Relaxed surfaces of Co4Ir (I4/m)

Miller indices refer to the conventional cell with roughly a = 5.7 Å, c = 3.6 Å. A slab's termination, or an adsorbate's site, needn't be the most stable one. Unless it was free, the lattice is the bulk crystal's, which may come from another functional.

A (121) slab (16 Co and 4 Ir atoms, net moment 32 μB), relaxed in RPBE:
20
Lattice="4.4613 0 0 -2.2174 6.447 0 0 0 20.6816" pbc="T T F"
Ir 3.717 1.274 7.198
Co 1.499 2.564 7.231
Co -0.767 3.879 7.239
Co 1.5 5.152 7.237
Co -0.736 6.418 7.244
Co 2.951 0.011 9.248
Co 0.767 1.261 9.243
Co -1.473 5.168 9.231
Co 2.969 2.553 9.274
Ir 0.751 3.863 9.272
Co 2.24 1.309 11.408
Co -0.019 2.601 11.439
Co 2.259 3.851 11.434
Ir 2.241 6.446 11.409
Co 0.003 5.141 11.451
Co -0.734 3.891 13.437
Co 1.492 5.157 13.445
Co -0.702 6.43 13.443
Co 3.71 1.298 13.451
Ir 1.492 2.588 13.484

A (121) slab with H added as an adsorbate (32 Co, 1 H and 8 Ir atoms, net moment 63.7 μB), relaxed in RPBE with the first 20 atoms held:
41
Lattice="2.2439 6.447 0 -8.9226 0 0 0 0 20.6816" pbc="T T F"
Ir -5.206 1.274 5.948
Ir -0.744 1.274 5.948
Co -7.424 2.564 5.981
Co -2.962 2.564 5.981
Co -5.229 3.879 5.989
Co -0.767 3.879 5.989
Co -2.961 5.152 5.987
Co 1.5 5.152 5.987
Co -5.197 6.418 5.994
Co -0.736 6.418 5.994
Co -5.972 0.011 7.998
Co -1.511 0.011 7.998
Co -8.156 1.261 7.993
Co -3.695 1.261 7.993
Co -5.954 2.553 8.024
Co -1.492 2.553 8.024
Ir -3.71 3.863 8.022
Ir 0.751 3.863 8.022
Co -5.934 5.168 7.981
Co -1.473 5.168 7.981
Ir -8.92 0.004 10.155
Co -6.673 1.31 10.16
Co -2.22 1.314 10.174
Co -4.47 2.602 10.206
Co -0.016 2.601 10.184
Co -6.657 3.855 10.177
Co -2.196 3.857 10.176
Co -4.456 5.141 10.195
Co 0.009 5.145 10.2
Ir -2.217 6.445 10.159
Co -5.22 1.295 12.228
Co -0.729 1.299 12.202
Ir -7.425 2.598 12.224
Co -5.197 3.909 12.186
Co -0.73 3.896 12.179
Co -2.974 5.148 12.181
Co 1.494 5.163 12.188
Co -5.152 6.437 12.185
Co -0.698 6.412 12.214
Ir -2.952 2.608 12.272
H -3.661 1.338 13.256

A (121) slab with H added as an adsorbate (32 Co, 1 H and 8 Ir atoms, net moment 63.8 μB), relaxed in RPBE with the first 20 atoms held:
41
Lattice="2.2439 6.447 0 -8.9226 0 0 0 0 20.6816" pbc="T T F"
Ir -5.206 1.274 5.948
Ir -0.744 1.274 5.948
Co -7.424 2.564 5.981
Co -2.962 2.564 5.981
Co -5.229 3.879 5.989
Co -0.767 3.879 5.989
Co -2.961 5.152 5.987
Co 1.5 5.152 5.987
Co -5.197 6.418 5.994
Co -0.736 6.418 5.994
Co -5.972 0.011 7.998
Co -1.511 0.011 7.998
Co -8.156 1.261 7.993
Co -3.695 1.261 7.993
Co -5.954 2.553 8.024
Co -1.492 2.553 8.024
Ir -3.71 3.863 8.022
Ir 0.751 3.863 8.022
Co -5.934 5.168 7.981
Co -1.473 5.168 7.981
Ir -4.462 -0.001 10.161
Co -6.681 1.308 10.154
Co -2.22 1.307 10.157
Co -4.481 2.602 10.181
Co -0.022 2.601 10.19
Co -6.663 3.854 10.186
Co -2.197 3.851 10.184
Co -4.452 5.141 10.198
Co 0.003 5.14 10.2
Ir -6.679 6.443 10.16
Co -5.204 1.297 12.197
Co -0.746 1.311 12.196
Ir -7.418 2.57 12.224
Ir -2.967 2.589 12.22
Co -5.198 3.889 12.181
Co -0.733 3.891 12.23
Co -2.98 5.158 12.194
Co 1.492 5.159 12.219
Co -5.168 6.423 12.189
Co -0.707 6.435 12.218
H 0.032 5.167 13.183

A (121) slab with H added as an adsorbate (32 Co, 1 H and 8 Ir atoms, net moment 63.6 μB), relaxed in RPBE with the first 20 atoms held:
41
Lattice="2.2439 6.447 0 -8.9226 0 0 0 0 20.6816" pbc="T T F"
Ir -5.206 1.274 5.948
Ir -0.744 1.274 5.948
Co -7.424 2.564 5.981
Co -2.962 2.564 5.981
Co -5.229 3.879 5.989
Co -0.767 3.879 5.989
Co -2.961 5.152 5.987
Co 1.5 5.152 5.987
Co -5.197 6.418 5.994
Co -0.736 6.418 5.994
Co -5.972 0.011 7.998
Co -1.511 0.011 7.998
Co -8.156 1.261 7.993
Co -3.695 1.261 7.993
Co -5.954 2.553 8.024
Co -1.492 2.553 8.024
Ir -3.71 3.863 8.022
Ir 0.751 3.863 8.022
Co -5.934 5.168 7.981
Co -1.473 5.168 7.981
Ir -8.92 0.001 10.16
Co -6.682 1.304 10.152
Co -2.221 1.305 10.155
Co -4.484 2.598 10.187
Co -0.017 2.597 10.18
Co -6.664 3.851 10.174
Co -2.201 3.85 10.181
Co -4.455 5.138 10.202
Co 0.007 5.137 10.2
Ir -2.218 6.445 10.16
Co -5.207 1.294 12.197
Co -0.752 1.298 12.201
Ir -2.967 2.586 12.224
Co -5.193 3.892 12.182
Co -0.735 3.891 12.181
Co -2.965 5.153 12.195
Co 1.49 5.159 12.186
Co -5.158 6.424 12.192
Co -0.7 6.429 12.19
Ir -7.43 2.588 12.285
H -7.39 2.579 13.9

A (121) slab with OH added as an adsorbate (32 Co, 1 H, 8 Ir and 1 O atoms, net moment 64.2 μB), relaxed in RPBE with the first 20 atoms held:
42
Lattice="2.2439 6.447 0 -8.9226 0 0 0 0 20.6816" pbc="T T F"
Ir -5.206 1.274 5.948
Ir -0.744 1.274 5.948
Co -7.424 2.564 5.981
Co -2.962 2.564 5.981
Co -5.229 3.879 5.989
Co -0.767 3.879 5.989
Co -2.961 5.152 5.987
Co 1.5 5.152 5.987
Co -5.197 6.418 5.994
Co -0.736 6.418 5.994
Co -5.972 0.011 7.998
Co -1.511 0.011 7.998
Co -8.156 1.261 7.993
Co -3.695 1.261 7.993
Co -5.954 2.553 8.024
Co -1.492 2.553 8.024
Ir -3.71 3.863 8.022
Ir 0.751 3.863 8.022
Co -5.934 5.168 7.981
Co -1.473 5.168 7.981
Co -6.682 1.304 10.135
Co -2.224 1.301 10.157
Co -4.49 2.606 10.166
Co -0.021 2.614 10.191
Co -6.676 3.861 10.187
Co -2.192 3.858 10.182
Co -4.46 5.145 10.184
Co 0.001 5.14 10.238
Ir -2.208 6.442 10.163
Ir 2.227 6.44 10.163
Co -5.209 1.301 12.189
Co -0.74 1.347 12.175
Ir -7.403 2.543 12.212
Ir -2.987 2.602 12.213
Co -5.2 3.885 12.173
Co -3.029 5.164 12.18
Co -5.167 6.426 12.181
Co -3.002 0.048 12.264
Co -0.764 3.855 12.267
Co 1.572 5.17 12.268
O 0.033 5.206 13.587
H 0.038 5.208 14.557

A (121) slab with OH added as an adsorbate (32 Co, 1 H, 8 Ir and 1 O atoms, net moment 64.5 μB), relaxed in RPBE with the first 20 atoms held:
42
Lattice="2.2439 6.447 0 -8.9226 0 0 0 0 20.6816" pbc="T T F"
Ir -5.206 1.274 5.948
Ir -0.744 1.274 5.948
Co -7.424 2.564 5.981
Co -2.962 2.564 5.981
Co -5.229 3.879 5.989
Co -0.767 3.879 5.989
Co -2.961 5.152 5.987
Co 1.5 5.152 5.987
Co -5.197 6.418 5.994
Co -0.736 6.418 5.994
Co -5.972 0.011 7.998
Co -1.511 0.011 7.998
Co -8.156 1.261 7.993
Co -3.695 1.261 7.993
Co -5.954 2.553 8.024
Co -1.492 2.553 8.024
Ir -3.71 3.863 8.022
Ir 0.751 3.863 8.022
Co -5.934 5.168 7.981
Co -1.473 5.168 7.981
Ir -2.216 6.442 10.142
Co -6.685 1.294 10.153
Co -2.208 1.297 10.167
Co -4.477 2.594 10.168
Co -0.019 2.588 10.184
Co -2.196 3.85 10.164
Co -6.659 3.864 10.178
Co -4.459 5.149 10.204
Co 0.013 5.146 10.202
Ir -6.675 6.445 10.19
Co -5.207 1.295 12.186
Ir -7.4 2.613 12.203
Ir -2.967 2.594 12.217
Co -5.166 3.855 12.166
Co -0.731 3.886 12.167
Co -2.955 5.151 12.181
Co -0.751 6.433 12.181
Co -0.761 1.354 12.277
Co 1.446 5.118 12.271
Co -5.087 6.417 12.267
O -6.661 6.426 13.585
H 2.234 6.427 14.555

A (121) slab with OH added as an adsorbate (32 Co, 1 H, 8 Ir and 1 O atoms, net moment 64.5 μB), relaxed in RPBE with the first 20 atoms held:
42
Lattice="2.2439 6.447 0 -8.9226 0 0 0 0 20.6816" pbc="T T F"
Ir -5.206 1.274 5.948
Ir -0.744 1.274 5.948
Co -7.424 2.564 5.981
Co -2.962 2.564 5.981
Co -5.229 3.879 5.989
Co -0.767 3.879 5.989
Co -2.961 5.152 5.987
Co 1.5 5.152 5.987
Co -5.197 6.418 5.994
Co -0.736 6.418 5.994
Co -5.972 0.011 7.998
Co -1.511 0.011 7.998
Co -8.156 1.261 7.993
Co -3.695 1.261 7.993
Co -5.954 2.553 8.024
Co -1.492 2.553 8.024
Ir -3.71 3.863 8.022
Ir 0.751 3.863 8.022
Co -5.934 5.168 7.981
Co -1.473 5.168 7.981
Co -6.682 1.303 10.134
Co -2.219 1.306 10.128
Ir 2.24 6.444 10.138
Co -4.482 2.597 10.158
Co -0.024 2.602 10.177
Co -6.663 3.849 10.164
Co -2.191 3.859 10.211
Co -4.453 5.143 10.193
Co 0.002 5.136 10.24
Ir -2.211 6.438 10.195
Co -5.245 1.337 12.177
Co -0.754 1.301 12.179
Ir -7.432 2.592 12.21
Ir -3.003 2.55 12.197
Co -5.19 3.895 12.166
Co 1.553 5.156 12.178
Co -5.166 6.443 12.175
Co -2.902 0.004 12.282
Co -0.732 3.862 12.28
Co -3.024 5.164 12.29
O -1.475 5.208 13.645
H -1.433 5.173 14.614
